Relaxed surfaces of NdNi2Si2 (I4/mmm)

Miller indices refer to the conventional cell with roughly a = 4.0 Å, c = 9.5 Å. A slab's termination, or an adsorbate's site, needn't be the most stable one. Unless it was free, the lattice is the bulk crystal's, which may come from another functional.

A (103) slab (6 Nd, 12 Ni and 12 Si atoms), relaxed in PBEsol:
30
Lattice="4.0068 0 0 -2.0034 7.6693 0 0 0 29.2092" pbc="T T F"
Ni 2.003 1.367 8.091
Si -0.001 6.823 8.217
Nd 2.003 4.565 8.392
Si -0.001 2.236 8.582
Ni 2.003 7.602 8.962
Ni -0.001 5.967 10.311
Si -0.001 3.708 10.583
Nd 2.003 1.398 10.895
Si 2.003 6.715 11.124
Ni 2.002 4.429 11.475
Ni 0 2.874 12.743
Si -0.001 0.595 13.085
Nd 0 5.909 13.362
Si 2.004 3.581 13.63
Ni 2.003 1.296 13.992
Ni 2.004 7.402 15.217
Si 2.003 5.117 15.58
Nd 0 2.789 15.847
Si 2.004 0.433 16.124
Ni 0 5.824 16.466
Ni 2.005 4.268 17.734
Si 2.004 1.982 18.086
Nd 2.004 7.3 18.314
Si 0.001 4.989 18.626
Ni 0.001 2.73 18.898
Ni 2.004 1.096 20.247
Si 0.001 6.461 20.628
Nd 2.004 4.132 20.817
Si 0.001 1.875 20.992
Ni 2.004 7.33 21.118

A (001) slab (3 Nd, 6 Ni and 6 Si atoms), relaxed in PBEsol with the first 5 atoms held:
15
Lattice="4.0068 0 0 0 4.0068 0 0 0 28.5657" pbc="T T F"
Si 2.003 2.003 12.524
Ni 2.003 0 13.66
Ni 0 2.003 13.66
Si 0 0 14.795
Nd 2.003 2.003 16.042
Si 0 0 7.929
Ni 2.003 0 8.899
Ni 0 2.003 8.899
Si 2.003 2.003 10.029
Nd 0 0 11.321
Si 0 0 17.264
Ni 2.003 0 18.428
Ni 0 2.003 18.428
Si 2.003 2.003 19.561
Nd 0 0 20.596

A (105) slab (12 Nd, 24 Ni and 24 Si atoms), relaxed in PBEsol:
60
Lattice="4.0068 0 0 0 22.1842 0 0 0 25.8454" pbc="T T F"
Nd 0 0.076 7.936
Si 2.003 2.266 8.091
Si 0 13.35 8.237
Ni 2.003 4.455 8.476
Ni 0 15.521 8.46
Ni 0 2.858 9.012
Si 0 5.196 9.146
Ni 2.003 13.91 9.056
Si 2.003 16.244 9.15
Nd 2.003 7.507 9.508
Nd 0 18.561 9.495
Si 2.003 20.853 9.677
Si 0 9.787 9.856
Ni 2.003 0.949 9.952
Ni 0 12.043 9.998
Ni 0 21.358 10.748
Ni 2.003 10.341 10.762
Si 0 1.501 10.94
Si 2.003 12.615 10.96
Nd 2.003 3.845 11.202
Nd 0 14.973 11.27
Si 0 6.165 11.432
Si 2.003 17.268 11.43
Ni 2.003 19.573 11.595
Ni 0 8.427 11.679
Ni 2.003 6.668 12.468
Ni 0 17.771 12.456
Si 2.003 8.98 12.641
Si 0 20.07 12.656
Nd 2.003 0.217 12.87
Nd 0 11.349 12.976
Si 0 2.586 13.205
Si 2.003 13.68 13.189
Ni 0 4.898 13.378
Ni 2.003 15.979 13.39
Ni 2.003 3.139 14.167
Ni 0 14.178 14.25
Si 2.003 5.401 14.414
Si 0 16.482 14.415
Nd 0 7.721 14.643
Nd 2.003 18.777 14.576
Si 2.003 10.065 14.906
Si 0 21.135 14.885
Ni 0 1.225 15.084
Ni 2.003 12.392 15.098
Ni 2.003 21.707 15.847
Ni 0 10.617 15.893
Si 2.003 1.779 15.989
Si 0 12.898 16.168
Nd 0 4.059 16.338
Nd 2.003 15.19 16.35
Si 2.003 6.369 16.699
Si 0 17.506 16.696
Ni 2.003 8.708 16.833
Ni 0 19.84 16.79
Ni 0 7.111 17.37
Ni 2.003 18.229 17.385
Si 2.003 20.4 17.608
Si 0 9.3 17.755
Nd 2.003 11.49 17.909

A (112) slab (6 Nd, 12 Ni and 12 Si atoms), relaxed in PBEsol:
30
Lattice="5.5428 0 0 0 5.6664 0 0 0 28.9699" pbc="T T F"
Si 2.994 0 7.834
Nd 4.125 2.833 8.332
Ni 1.325 1.306 8.579
Ni 1.325 4.36 8.579
Si 5.088 0 9.042
Si 1.583 2.833 10.195
Ni 5.411 1.435 10.827
Ni 5.411 4.232 10.827
Nd 2.65 0 10.888
Si 3.708 2.833 11.442
Si 0.131 0 12.623
Ni 3.982 1.419 13.245
Ni 3.982 4.247 13.245
Nd 1.208 2.833 13.267
Si 2.28 0 13.919
Si 4.211 2.833 15.051
Nd 5.283 0 15.703
Ni 2.509 1.414 15.725
Ni 2.509 4.252 15.725
Si 0.817 2.833 16.347
Si 2.783 0 17.528
Ni 1.08 1.398 18.143
Nd 3.841 2.833 18.082
Ni 1.08 4.268 18.143
Si 4.908 0 18.775
Si 1.403 2.833 19.928
Ni 5.166 1.527 20.391
Ni 5.166 4.14 20.391
Nd 2.366 0 20.638
Si 3.497 2.833 21.135
